Relaxed point defects in LuV6S8 (P-3m1)

Each is one defect in a periodic cell, named by the atoms that it adds and removes. Nearby atoms may have rearranged, and its site needn't be the most stable one. Unless it was free, the lattice is the bulk crystal's, which may come from another functional.

One interstitial He atom (HeLu4S32V24, net moment 20 μB), relaxed in r2SCAN with the lattice free:
61
Lattice="3.586 -6.2382 5.8563 3.5882 6.2368 5.8535 -7.1441 -0.004 11.6913" pbc="T T T"
S 1.872 1.032 4.346
S 0.003 -2.179 4.357
V 1.789 -3.143 5.849
Lu 0.006 -0.036 5.834
V 3.571 -0.03 5.838
V 1.788 3.069 5.846
Lu 3.587 6.202 5.857
S 3.587 -4.124 7.323
S -1.861 -1.103 7.32
S 1.88 -1.096 7.314
S 3.589 2.008 7.314
S 0.005 2.103 7.319
S 1.71 5.129 7.324
V 1.801 -3.15 8.766
V -3.57 -0.038 8.756
V 3.592 -0.034 8.77
V -1.779 3.078 8.759
V 1.8 3.08 8.763
S 1.72 -5.203 10.216
S 0.018 -2.175 10.207
S -3.566 -2.08 10.211
S 3.593 -2.084 10.225
S -1.857 1.023 10.211
S 1.883 1.031 10.205
S 0.019 4.15 10.213
S 5.269 1.047 10.263
V 1.804 -3.156 11.691
V -1.766 -3.141 11.679
V -3.548 -0.042 11.687
Lu 0.016 -0.036 11.691
V 3.581 -0.036 11.7
V -1.766 3.07 11.676
V 1.805 3.082 11.689
V 0.03 6.201 11.679
S -1.659 5.118 13.115
S 0.016 -4.226 13.156
S -5.263 -1.106 13.152
S -1.85 -1.104 13.179
S 1.889 -1.108 13.165
S -3.559 2.014 13.155
S 3.591 2.015 13.166
S 0.02 2.107 13.169
V -1.769 -3.16 14.611
V -3.561 -0.038 14.608
V 3.598 -0.036 14.617
V -5.352 3.083 14.605
V -1.773 3.084 14.609
V 1.811 3.085 14.615
S -1.659 -5.2 16.085
S 0.022 -2.187 16.059
S -3.563 -2.09 16.061
S -1.859 1.03 16.065
S 1.901 1.036 16.055
S -3.565 4.025 16.089
V -1.768 -3.157 17.537
Lu 0.023 -0.038 17.522
V -1.766 3.08 17.535
S -1.876 -1.114 18.989
S 0.032 2.135 18.981
He 0.027 -0.039 20.463
V -1.761 3.077 20.461
